Relaxed crystal structures

Fe2PdAg (P4/mmm), relaxed in r2SCAN:
{"group": "P4/mmm", "cell": {"a": 2.855, "c": 13.963}, "sites": [["Fe", "1a", 0, 0, 0], ["Fe", "1b", 0, 0, 0.5], ["Fe", "2h", 0.5, 0.5, 0.1044], ["Pd", "2g", 0, 0, 0.2193], ["Ag", "2h", 0.5, 0.5, 0.3649]]}

Fe2PdAg (P4/nmm), relaxed in r2SCAN:
{"group": "P4/nmm", "origin": 2, "cell": {"a": 2.888, "c": 13.485}, "sites": [["Fe", "2c", 0.25, 0.25, 0.0526], ["Fe", "2c", 0.25, 0.25, 0.8406], ["Pd", "2c", 0.25, 0.25, 0.276], ["Ag", "2c", 0.25, 0.25, 0.5757]]}

Fe2PdAg (R-3m), relaxed in r2SCAN:
{"group": "R-3m", "cell": {"a": 2.77, "c": 51.464}, "sites": [["Fe", "6c", 0, 0, 0.3145], ["Fe", "6c", 0, 0, 0.0563], ["Pd", "6c", 0, 0, 0.4295], ["Ag", "6c", 0, 0, 0.1905]]}

Fe2PdAg (I4/mmm), relaxed in r2SCAN:
{"group": "I4/mmm", "cell": {"a": 3.81, "c": 7.847}, "sites": [["Fe", "4d", 0, 0.5, 0.25], ["Pd", "2a", 0, 0, 0], ["Ag", "2b", 0, 0, 0.5]]}

Fe2PdAg (P4/mmm), relaxed in r2SCAN:
{"group": "P4/mmm", "cell": {"a": 2.911, "c": 19.967}, "sites": [["Pd", "1a", 0, 0, 0], ["Fe", "2h", 0.5, 0.5, 0.0819], ["Fe", "2g", 0, 0, 0.1507], ["Fe", "2h", 0.5, 0.5, 0.2217], ["Pd", "2g", 0, 0, 0.2994], ["Ag", "2h", 0.5, 0.5, 0.3986], ["Ag", "1b", 0, 0, 0.5]]}

Fe2PdAg (Pmma), relaxed in r2SCAN:
{"group": "Pmma", "cell": {"a": 4.074, "b": 4.069, "c": 20.261}, "sites": [["Fe", "2e", 0.25, 0, 0.0353], ["Fe", "2f", 0.25, 0.5, 0.9647], ["Fe", "2e", 0.25, 0, 0.8946], ["Fe", "2f", 0.25, 0.5, 0.1054], ["Fe", "2e", 0.25, 0, 0.1762], ["Fe", "2f", 0.25, 0.5, 0.8238], ["Pd", "2e", 0.25, 0, 0.746], ["Pd", "2f", 0.25, 0.5, 0.254], ["Ag", "2e", 0.25, 0, 0.3533], ["Ag", "2f", 0.25, 0.5, 0.6465], ["Pd", "2e", 0.25, 0, 0.5487], ["Ag", "2f", 0.25, 0.5, 0.4519]]}

Fe2PdAg (P4/nmm), relaxed in r2SCAN:
{"group": "P4/nmm", "origin": 2, "cell": {"a": 2.884, "c": 27.033}, "sites": [["Pd", "2c", 0.25, 0.25, 0.0367], ["Fe", "2c", 0.25, 0.25, 0.9054], ["Fe", "2c", 0.25, 0.25, 0.1478], ["Fe", "2c", 0.25, 0.25, 0.7997], ["Fe", "2c", 0.25, 0.25, 0.2536], ["Pd", "2c", 0.25, 0.25, 0.6882], ["Ag", "2c", 0.25, 0.25, 0.3859], ["Ag", "2c", 0.25, 0.25, 0.5381]]}

Fe2PdAg (P4/mmm), relaxed in r2SCAN:
{"group": "P4/mmm", "cell": {"a": 2.899, "c": 26.767}, "sites": [["Fe", "1a", 0, 0, 0], ["Fe", "2h", 0.5, 0.5, 0.0531], ["Pd", "2g", 0, 0, 0.1113], ["Ag", "2h", 0.5, 0.5, 0.1856], ["Ag", "2g", 0, 0, 0.2613], ["Pd", "2h", 0.5, 0.5, 0.3357], ["Fe", "2g", 0, 0, 0.3939], ["Fe", "2h", 0.5, 0.5, 0.4472], ["Fe", "1b", 0, 0, 0.5]]}
